Relaxed crystal structures

Na2RhF6 (P-31m), relaxed in r2SCAN:
{"group": "P-31m", "cell": {"a": 5.415, "c": 4.612}, "sites": [["Na", "2c", "1/3", "2/3", 0], ["Rh", "1b", 0, 0, 0.5], ["F", "6k", 0.2922, 0, 0.2637]]}

Na15MgRh8F48 (P312), relaxed in r2SCAN:
{"group": "P312", "cell": {"a": 10.771, "c": 9.321}, "sites": [["Na", "1a", 0, 0, 0], ["Na", "2h", "1/3", "2/3", 0.2589], ["Na", "6l", 0.324, 0.1592, 0.7533], ["Na", "6l", 0.4978, 0.0018, 0.254], ["Mg", "1b", 0, 0, 0.5], ["Rh", "1e", "2/3", "1/3", 0], ["Rh", "1f", "2/3", "1/3", 0.5], ["Rh", "3j", 0.1722, 0.8278, 0], ["Rh", "3k", 0.1646, 0.8354, 0.5], ["F", "6l", 0.0145, 0.1659, 0.6115], ["F", "6l", 0.0172, 0.3279, 0.3836], ["F", "6l", 0.0233, 0.1946, 0.1137], ["F", "6l", 0.0269, 0.3415, 0.8794], ["F", "6l", 0.1653, 0.4774, 0.6156], ["F", "6l", 0.169, 0.4883, 0.1189], ["F", "6l", 0.5193, 0.1874, 0.1178], ["F", "6l", 0.519, 0.1873, 0.6176]]}

Na15LiRh8F48 (P3), relaxed in r2SCAN:
{"group": "P3", "cell": {"a": 10.763, "c": 9.28}, "sites": [["Li", "1c", "2/3", "1/3", 0.2358], ["Na", "1c", "2/3", "1/3", 0.5572], ["Na", "1b", "1/3", "2/3", -0.0047], ["Na", "1b", "1/3", "2/3", 0.4833], ["Na", "3d", 0.1701, 0.3326, 0.0124], ["Na", "3d", 0.1638, 0.3319, 0.5089], ["Na", "3d", 0.3514, 0.1729, -0.0168], ["Na", "3d", 0.3331, 0.1702, 0.4912], ["Rh", "1a", 0, 0, 0.2466], ["Rh", "1a", 0, 0, 0.7522], ["Rh", "3d", 0.5039, 0.007, 0.252], ["Rh", "3d", 0.4929, -0.0081, 0.7491], ["F", "3d", 0.1522, 0.0101, 0.13], ["F", "3d", 0.6537, 0.0135, 0.1379], ["F", "3d", 0.5072, 0.1563, 0.1379], ["F", "3d", 0.358, 0.8534, 0.1358], ["F", "3d", 0.8491, -0.0085, 0.3652], ["F", "3d", 0.3529, -0.0007, 0.3654], ["F", "3d", 0.5078, 0.8631, 0.3687], ["F", "3d", 0.6507, 0.1705, 0.3658], ["F", "3d", 0.1481, 0.0042, 0.6328], ["F", "3d", 0.6418, 0.0014, 0.6288], ["F", "3d", 0.4799, 0.1359, 0.6325], ["F", "3d", 0.3518, 0.8433, 0.6299], ["F", "3d", 0.8522, -0.0011, 0.8692], ["F", "3d", 0.3453, -0.0155, 0.868], ["F", "3d", 0.506, 0.8497, 0.868], ["F", "3d", 0.6327, 0.1406, 0.8622]]}

KNa11Rh6F36 (R3), relaxed in r2SCAN:
{"group": "R3", "cell": {"a": 9.468, "c": 27.229}, "sites": [["K", "3a", 0, 0, 0.0327], ["Na", "3a", 0, 0, 0.1714], ["Na", "3a", 0, 0, 0.3493], ["Na", "3a", 0, 0, 0.5158], ["Na", "3a", 0, 0, 0.6693], ["Na", "3a", 0, 0, 0.8507], ["Na", "9b", 0.0019, 0.6688, -0.0129], ["Na", "9b", -0.0023, 0.6672, 0.1549], ["Rh", "9b", 0.6531, 0.6525, 0.0839], ["Rh", "9b", 0.6725, 0.6728, 0.2492], ["F", "9b", 0.7643, 0.5793, 0.0419], ["F", "9b", 0.7016, 0.8318, 0.0424], ["F", "9b", 0.4489, 0.5257, 0.0488], ["F", "9b", 0.5457, 0.7314, 0.1257], ["F", "9b", 0.5947, 0.4703, 0.1256], ["F", "9b", 0.8647, 0.7852, 0.1172], ["F", "9b", 0.7932, 0.5909, 0.2121], ["F", "9b", 0.7503, 0.8596, 0.2077], ["F", "9b", 0.4813, 0.5534, 0.2101], ["F", "9b", 0.5534, 0.7567, 0.2862], ["F", "9b", 0.5951, 0.4863, 0.2905], ["F", "9b", 0.8618, 0.7913, 0.2888]]}

KNa11Rh6F36 (P3), relaxed in r2SCAN:
{"group": "P3", "cell": {"a": 9.468, "c": 9.074}, "sites": [["K", "1a", 0, 0, 0.1031], ["Na", "1a", 0, 0, 0.5316], ["Na", "1b", "1/3", "2/3", 0.046], ["Na", "1b", "1/3", "2/3", 0.5378], ["Na", "1c", "2/3", "1/3", 0.0131], ["Na", "1c", "2/3", "1/3", 0.5491], ["Na", "3d", 0.0017, 0.6682, -0.039], ["Na", "3d", 0.0012, 0.6737, 0.4649], ["Rh", "3d", 0.6524, 0.6526, 0.2524], ["Rh", "3d", 0.6639, 0.6664, 0.7486], ["F", "3d", 0.7661, 0.58, 0.1289], ["F", "3d", 0.7017, 0.8315, 0.1272], ["F", "3d", 0.4496, 0.5261, 0.1447], ["F", "3d", 0.5442, 0.7318, 0.3754], ["F", "3d", 0.5912, 0.4692, 0.3778], ["F", "3d", 0.8617, 0.7864, 0.3553], ["F", "3d", 0.7825, 0.5941, 0.6309], ["F", "3d", 0.7471, 0.8667, 0.6331], ["F", "3d", 0.4745, 0.5513, 0.6278], ["F", "3d", 0.5438, 0.7382, 0.8644], ["F", "3d", 0.5805, 0.4656, 0.8627], ["F", "3d", 0.8498, 0.7775, 0.8721]]}

KNa11Rh6F36 (P3), relaxed in r2SCANh:
{"group": "P3", "cell": {"a": 9.443, "c": 9.084}, "sites": [["K", "1a", 0, 0, 0.0992], ["Na", "1a", 0, 0, 0.5267], ["Na", "1b", "1/3", "2/3", 0.0419], ["Na", "1b", "1/3", "2/3", 0.5335], ["Na", "1c", "2/3", "1/3", 0.0096], ["Na", "1c", "2/3", "1/3", 0.5437], ["Na", "3d", 0.0009, 0.6673, -0.0346], ["Na", "3d", 0.0012, 0.674, 0.4692], ["Rh", "3d", 0.6521, 0.6525, 0.2525], ["Rh", "3d", 0.6642, 0.6665, 0.7488], ["F", "3d", 0.7632, 0.5778, 0.1294], ["F", "3d", 0.7032, 0.8312, 0.1281], ["F", "3d", 0.4497, 0.5284, 0.1449], ["F", "3d", 0.5465, 0.7338, 0.3752], ["F", "3d", 0.5888, 0.4694, 0.3774], ["F", "3d", 0.8613, 0.784, 0.3548], ["F", "3d", 0.78, 0.5919, 0.6313], ["F", "3d", 0.7495, 0.8661, 0.6331], ["F", "3d", 0.475, 0.554, 0.6286], ["F", "3d", 0.547, 0.7409, 0.8644], ["F", "3d", 0.5789, 0.4665, 0.8631], ["F", "3d", 0.8497, 0.7752, 0.8715]]}

KNa11Rh6F36 (P321), relaxed in HSE06:
{"group": "P321", "cell": {"a": 9.555, "c": 9.355}, "sites": [["K", "1a", 0, 0, 0], ["Na", "1b", 0, 0, 0.5], ["Na", "2d", "1/3", "2/3", 0.0107], ["Na", "2d", "1/3", "2/3", 0.5027], ["Na", "3e", 0.6605, 0, 0], ["Na", "3f", 0.6731, 0, 0.5], ["Rh", "6g", 0.0026, 0.3423, 0.2533], ["F", "6g", 0.0936, 0.2383, 0.6354], ["F", "6g", 0.098, 0.5288, 0.6316], ["F", "6g", 0.0984, 0.5375, 0.1399], ["F", "6g", 0.108, 0.2604, 0.1389], ["F", "6g", 0.1817, 0.4299, 0.8676], ["F", "6g", 0.187, 0.4342, 0.3731]]}

RbNa11Rh6F36 (P3), relaxed in r2SCAN:
{"group": "P3", "cell": {"a": 9.503, "c": 9.113}, "sites": [["Rb", "1a", 0, 0, 0.1035], ["Na", "1a", 0, 0, 0.5337], ["Na", "1b", "1/3", "2/3", 0.0506], ["Na", "1b", "1/3", "2/3", 0.5409], ["Na", "1c", "2/3", "1/3", 0.012], ["Na", "1c", "2/3", "1/3", 0.5486], ["Na", "3d", 0.0036, 0.6683, -0.0404], ["Na", "3d", 0.0023, 0.6752, 0.4654], ["Rh", "3d", 0.6483, 0.6486, 0.2543], ["Rh", "3d", 0.6624, 0.664, 0.7478], ["F", "3d", 0.7622, 0.5781, 0.1301], ["F", "3d", 0.6902, 0.8233, 0.128], ["F", "3d", 0.4466, 0.5212, 0.1473], ["F", "3d", 0.5409, 0.7276, 0.3774], ["F", "3d", 0.59, 0.4673, 0.3801], ["F", "3d", 0.8568, 0.7834, 0.3574], ["F", "3d", 0.7808, 0.5928, 0.6303], ["F", "3d", 0.7463, 0.8646, 0.6335], ["F", "3d", 0.473, 0.5498, 0.6282], ["F", "3d", 0.5433, 0.7356, 0.864], ["F", "3d", 0.5791, 0.464, 0.8616], ["F", "3d", 0.8481, 0.7733, 0.8702]]}

Na11TlRh6F36 (P3), relaxed in r2SCAN:
{"group": "P3", "cell": {"a": 9.494, "c": 9.112}, "sites": [["Tl", "1a", 0, 0, 0.0973], ["Na", "1a", 0, 0, 0.533], ["Na", "1b", "1/3", "2/3", 0.0453], ["Na", "1b", "1/3", "2/3", 0.5384], ["Na", "1c", "2/3", "1/3", 0.0126], ["Na", "1c", "2/3", "1/3", 0.5455], ["Na", "3d", 0.0019, 0.6663, -0.0379], ["Na", "3d", 0.003, 0.675, 0.4686], ["Rh", "3d", 0.6503, 0.6503, 0.2545], ["Rh", "3d", 0.663, 0.6646, 0.7484], ["F", "3d", 0.764, 0.5794, 0.1299], ["F", "3d", 0.6994, 0.8311, 0.1319], ["F", "3d", 0.4487, 0.5261, 0.1459], ["F", "3d", 0.5428, 0.7295, 0.3777], ["F", "3d", 0.5866, 0.466, 0.378], ["F", "3d", 0.8594, 0.7831, 0.357], ["F", "3d", 0.779, 0.5916, 0.629], ["F", "3d", 0.7469, 0.8648, 0.6335], ["F", "3d", 0.4723, 0.5508, 0.6297], ["F", "3d", 0.5464, 0.7379, 0.8669], ["F", "3d", 0.58, 0.4647, 0.8627], ["F", "3d", 0.8513, 0.7735, 0.8685]]}

KNa11Rh6F36 (P1), relaxed in r2SCAN:
{"group": "P1", "cell": {"a": 10.903, "b": 16.393, "c": 7.103, "alpha": 112.52, "beta": 39.95, "gamma": 120.06}, "sites": [["K", "1a", 0.0652, 0.2206, 0.206], ["Na", "1a", 0.6364, 0.2241, 0.0532], ["Na", "1a", 0.1336, 0.5566, 0.0637], ["Na", "1a", 0.6398, 0.5559, 0.0546], ["Na", "1a", 0.1308, 0.8859, 0.0549], ["Na", "1a", 0.6386, 0.8912, 0.0644], ["Na", "1a", 0.3837, 0.1119, 0.904], ["Na", "1a", 0.8678, 0.1128, 0.9184], ["Na", "1a", 0.3809, 0.4443, 0.9048], ["Na", "1a", 0.8663, 0.4424, 0.9414], ["Na", "1a", 0.3563, 0.7782, 0.9579], ["Na", "1a", 0.8535, 0.7752, 0.9518], ["Rh", "1a", 0.7367, 0.9917, 0.501], ["Rh", "1a", 0.247, -0.0009, 0.4952], ["Rh", "1a", 0.7527, 0.34, 0.4991], ["Rh", "1a", 0.2615, 0.3345, 0.5], ["Rh", "1a", 0.747, 0.6677, 0.5051], ["Rh", "1a", 0.2487, 0.6663, 0.5032], ["F", "1a", 0.0117, 0.0076, 0.2527], ["F", "1a", 0.8139, 0.0681, 0.2591], ["F", "1a", 0.705, 0.8822, 0.2854], ["F", "1a", 0.4645, 0.9802, 0.747], ["F", "1a", 0.6463, 0.9109, 0.7475], ["F", "1a", 0.7757, 0.1053, 0.7092], ["F", "1a", 0.5198, 0.0118, 0.2629], ["F", "1a", 0.3552, 0.0899, 0.2524], ["F", "1a", 0.2289, 0.8974, 0.2578], ["F", "1a", 0.9765, 0.9886, 0.7236], ["F", "1a", 0.1396, 0.9076, 0.736], ["F", "1a", 0.2615, 0.0994, 0.7365], ["F", "1a", 0.0329, 0.3686, 0.2508], ["F", "1a", 0.834, 0.4354, 0.2915], ["F", "1a", 0.7453, 0.2416, 0.2493], ["F", "1a", 0.4741, 0.317, 0.7539], ["F", "1a", 0.6777, 0.2424, 0.6983], ["F", "1a", 0.7625, 0.4364, 0.7489], ["F", "1a", 0.5331, 0.3506, 0.2878], ["F", "1a", 0.3639, 0.4179, 0.2458], ["F", "1a", 0.2699, 0.2276, 0.2603], ["F", "1a", 0.988, 0.3167, 0.7067], ["F", "1a", 0.1516, 0.2505, 0.758], ["F", "1a", 0.2628, 0.4404, 0.7369], ["F", "1a", 0.0165, 0.678, 0.2693], ["F", "1a", 0.8487, 0.7593, 0.2644], ["F", "1a", 0.7264, 0.5663, 0.2723], ["F", "1a", 0.4772, 0.6574, 0.7422], ["F", "1a", 0.6452, 0.5765, 0.7473], ["F", "1a", 0.7674, 0.7693, 0.7377], ["F", "1a", 0.5162, 0.675, 0.2703], ["F", "1a", 0.3538, 0.7609, 0.2658], ["F", "1a", 0.2324, 0.5664, 0.2649], ["F", "1a", 0.98, 0.6564, 0.7358], ["F", "1a", 0.1442, 0.5722, 0.7408], ["F", "1a", 0.2637, 0.7657, 0.7439]]}

KNa11Rh6F36 (P321), relaxed in r2SCAN:
{"group": "P321", "cell": {"a": 9.489, "c": 9.374}, "sites": [["Na", "1a", 0, 0, 0], ["Na", "2d", "1/3", "2/3", 0.2362], ["Na", "2d", "1/3", "2/3", 0.7442], ["Na", "6g", 0.0014, 0.319, 0.2475], ["K", "1b", 0, 0, 0.5], ["Rh", "3e", 0.6542, 0, 0], ["Rh", "3f", 0.639, 0, 0.5], ["F", "6g", 0.0989, 0.5457, 0.6171], ["F", "6g", 0.1015, 0.8313, 0.6177], ["F", "6g", 0.0935, 0.8508, 0.1139], ["F", "6g", 0.0942, 0.5551, 0.1165], ["F", "6g", 0.1912, 0.7522, 0.8851], ["F", "6g", 0.1867, 0.7383, 0.3791]]}

KNa11Rh6F36 (P321), relaxed in r2SCAN:
{"group": "P321", "cell": {"a": 9.599, "c": 9.627}, "sites": [["K", "1a", 0, 0, 0], ["Na", "1b", 0, 0, 0.5], ["Na", "2d", "1/3", "2/3", 0.0053], ["Na", "2d", "1/3", "2/3", 0.501], ["Na", "6g", 0.0055, 0.6721, 0.74], ["Rh", "6g", 0.005, 0.3426, 0.2544], ["F", "6g", 0.0868, 0.2322, 0.6384], ["F", "6g", 0.098, 0.527, 0.6313], ["F", "6g", 0.0976, 0.5363, 0.1442], ["F", "6g", 0.1091, 0.2601, 0.1398], ["F", "6g", 0.1853, 0.4308, 0.8581], ["F", "6g", 0.1942, 0.4361, 0.3677]]}

KNa11Rh6F36 (P1), relaxed in r2SCAN:
{"group": "P1", "cell": {"a": 5.198, "b": 9.308, "c": 16.084, "alpha": 90.2, "beta": 90.14, "gamma": 90.14}, "sites": [["K", "1a", 0, -0.0004, 0.0001], ["Na", "1a", 0.0031, 0.495, 0.4988], ["Na", "1a", 0.0028, 0.9436, 0.3178], ["Na", "1a", 0.0073, 0.4428, 0.809], ["Na", "1a", 0.0301, 0.4956, 0.1297], ["Na", "1a", 0.4967, 0.6678, 0.9594], ["Na", "1a", 0.4977, 0.6584, 0.6607], ["Na", "1a", 0.5072, 0.6001, 0.3164], ["Na", "1a", 0.5095, 0.1071, 0.8068], ["Na", "1a", 0.5112, 0.1703, 0.1661], ["Na", "1a", 0.513, 0.1626, 0.4596], ["Na", "1a", 0.9986, 0.9982, 0.6255], ["Rh", "1a", 0.0016, 0.313, 0.3149], ["Rh", "1a", 0.0074, 0.8055, 0.8032], ["Rh", "1a", 0.5008, 0.3107, 0.6433], ["Rh", "1a", 0.5012, 0.8117, 0.4795], ["Rh", "1a", 0.5189, 0.8081, 0.1566], ["Rh", "1a", 0.5193, 0.3245, 0.9749], ["F", "1a", 0.2002, 0.1632, 0.3635], ["F", "1a", 0.2092, 0.4554, 0.3667], ["F", "1a", 0.2099, 0.8166, 0.7055], ["F", "1a", 0.2119, 0.3134, 0.2145], ["F", "1a", 0.214, 0.9509, 0.8535], ["F", "1a", 0.2241, 0.6551, 0.8505], ["F", "1a", 0.2863, 0.6706, 0.5363], ["F", "1a", 0.2868, 0.4509, 0.6974], ["F", "1a", 0.2907, 0.9649, 0.5181], ["F", "1a", 0.2907, 0.1576, 0.6862], ["F", "1a", 0.2911, 0.3043, 0.8831], ["F", "1a", 0.2917, 0.32, 0.5452], ["F", "1a", 0.2953, 0.7931, 0.3819], ["F", "1a", 0.2958, 0.943, 0.2086], ["F", "1a", 0.31, 0.6461, 0.1943], ["F", "1a", 0.3121, 0.4785, 0.023], ["F", "1a", 0.3291, 0.8195, 0.0553], ["F", "1a", 0.3323, 0.1861, 0.0368], ["F", "1a", 0.7074, 0.8247, 0.5771], ["F", "1a", 0.71, 0.2978, 0.7413], ["F", "1a", 0.7116, 0.4649, 0.6031], ["F", "1a", 0.7121, 0.6598, 0.4383], ["F", "1a", 0.7142, 0.1724, 0.5875], ["F", "1a", 0.7151, 0.4658, 0.9177], ["F", "1a", 0.7158, 0.9556, 0.4246], ["F", "1a", 0.7184, 0.79, 0.2552], ["F", "1a", 0.72, 0.1733, 0.9223], ["F", "1a", 0.723, 0.9737, 0.1245], ["F", "1a", 0.7409, 0.6798, 0.0986], ["F", "1a", 0.744, 0.3324, 0.069], ["F", "1a", 0.7886, 0.326, 0.4143], ["F", "1a", 0.7913, 0.9523, 0.7521], ["F", "1a", 0.7949, 0.1626, 0.27], ["F", "1a", 0.8001, 0.4537, 0.2602], ["F", "1a", 0.801, 0.8032, 0.9008], ["F", "1a", 0.8068, 0.6547, 0.7567]]}
